Relaxed structures from a DFT study of SiH3N(CH3)2 adsorbed on Mo(110)

They can include metastable forms and reference structures, such as a clean host or a free molecule. Learned potentials proposed many of the starting structures, and made any amorphous part.

A slab (C2H9Mo64NSi), relaxed in rev-vdW-DF2 with the first 32 atoms held:
77
Lattice="10.9074 0 0 -3.6358 10.2836 0 0 0 25" pbc="T T F"
Mo 0 0 6
Mo 2.727 0 6
Mo 5.454 0 6
Mo 8.181 0 6
Mo -0.909 2.571 6
Mo 1.818 2.571 6
Mo 4.545 2.571 6
Mo 7.272 2.571 6
Mo -1.818 5.142 6
Mo 0.909 5.142 6
Mo 3.636 5.142 6
Mo 6.363 5.142 6
Mo -2.727 7.713 6
Mo 0 7.713 6
Mo 2.727 7.713 6
Mo 5.454 7.713 6
Mo 0.909 1.285 8.226
Mo 3.636 1.285 8.226
Mo 6.363 1.285 8.226
Mo 9.089 1.285 8.226
Mo 0 3.856 8.226
Mo 2.727 3.856 8.226
Mo 5.454 3.856 8.226
Mo 8.181 3.856 8.226
Mo -0.909 6.427 8.226
Mo 1.818 6.427 8.226
Mo 4.545 6.427 8.226
Mo 7.272 6.427 8.226
Mo -1.818 8.998 8.226
Mo 0.909 8.998 8.226
Mo 3.636 8.998 8.226
Mo 6.363 8.998 8.226
Mo 4.554 2.594 10.443
Mo 8.162 7.697 10.443
Mo -0.896 10.274 10.45
Mo 5.445 0.007 10.476
Mo 8.184 -0.001 10.454
Mo -0.905 2.568 10.461
Mo 1.822 2.565 10.465
Mo 7.274 2.569 10.47
Mo -1.816 5.14 10.47
Mo 0.911 5.138 10.454
Mo 3.634 5.144 10.457
Mo 6.361 5.143 10.473
Mo -0.009 7.719 10.476
Mo 2.714 7.722 10.463
Mo 5.451 7.714 10.457
Mo -3.629 10.282 10.465
Mo 0.878 1.307 12.617
Mo 3.619 1.309 12.648
Mo 6.387 1.291 12.582
Mo 9.098 1.286 12.608
Mo 0.002 3.848 12.608
Mo 2.71 3.873 12.605
Mo 5.448 3.863 12.596
Mo 8.181 3.856 12.601
Mo -0.906 6.403 12.582
Mo 1.828 6.401 12.599
Mo 4.545 6.427 12.599
Mo 7.264 6.43 12.596
Mo -1.846 9.006 12.648
Mo 3.664 8.997 12.599
Mo 6.342 9.008 12.605
Mo 0.998 8.935 12.717
H 3.884 1.279 14.454
H -1.73 8.768 14.454
Si -0.707 10.14 14.627
N 0.776 9.09 15.008
H 5.726 0.466 15.272
H -0.353 7.301 15.27
H 1.38 7.169 15.684
C 0.496 7.829 15.726
H 2.789 9.157 15.684
C 1.874 9.773 15.726
H 2.375 0.249 15.967
H 0.257 8.036 16.786
H 1.599 9.928 16.787

A slab (C2H9Mo64NSi), relaxed in rev-vdW-DF2 with the first 32 atoms held:
77
Lattice="10.9074 0 0 -3.6358 10.2836 0 0 0 25" pbc="T T F"
Mo 0 0 6
Mo 2.727 0 6
Mo 5.454 0 6
Mo 8.181 0 6
Mo -0.909 2.571 6
Mo 1.818 2.571 6
Mo 4.545 2.571 6
Mo 7.272 2.571 6
Mo -1.818 5.142 6
Mo 0.909 5.142 6
Mo 3.636 5.142 6
Mo 6.363 5.142 6
Mo -2.727 7.713 6
Mo 0 7.713 6
Mo 2.727 7.713 6
Mo 5.454 7.713 6
Mo 0.909 1.285 8.226
Mo 3.636 1.285 8.226
Mo 6.363 1.285 8.226
Mo 9.089 1.285 8.226
Mo 0 3.856 8.226
Mo 2.727 3.856 8.226
Mo 5.454 3.856 8.226
Mo 8.181 3.856 8.226
Mo -0.909 6.427 8.226
Mo 1.818 6.427 8.226
Mo 4.545 6.427 8.226
Mo 7.272 6.427 8.226
Mo -1.818 8.998 8.226
Mo 0.909 8.998 8.226
Mo 3.636 8.998 8.226
Mo 6.363 8.998 8.226
Mo 1.811 2.546 10.44
Mo 5.465 7.721 10.449
Mo 8.182 0 10.468
Mo 4.538 2.573 10.468
Mo 7.273 2.572 10.458
Mo 9.997 2.571 10.464
Mo 0.908 5.121 10.464
Mo 9.088 5.142 10.457
Mo 3.622 5.152 10.476
Mo 6.348 5.152 10.468
Mo 0.003 7.711 10.454
Mo 2.745 7.711 10.467
Mo 8.18 7.71 10.458
Mo -0.905 10.276 10.451
Mo 1.817 10.279 10.456
Mo 7.271 10.281 10.468
Mo 0.903 1.312 12.592
Mo 3.662 1.261 12.618
Mo 6.394 1.272 12.597
Mo 9.102 1.285 12.614
Mo 5.49 3.828 12.615
Mo 8.176 3.849 12.602
Mo -0.007 3.858 12.607
Mo -0.955 6.432 12.604
Mo 7.278 6.429 12.599
Mo 1.735 6.499 12.632
Mo -1.802 9.006 12.594
Mo 0.897 9.028 12.617
Mo 3.651 9.006 12.588
Mo 6.381 9.013 12.596
Mo 2.732 3.852 12.667
Mo 4.59 6.433 12.703
H 3.985 2.907 13.739
H 1.772 6.677 14.504
Si 2.75 5.353 14.681
N 4.335 6.268 14.978
H 3.426 8.186 15.189
H 5.437 4.461 15.257
C 5.336 5.462 15.71
H 6.323 5.953 15.674
C 4.175 7.553 15.695
H 5.137 8.09 15.718
H 2.302 5.011 16.082
H 3.832 7.38 16.733
H 5.031 5.337 16.766
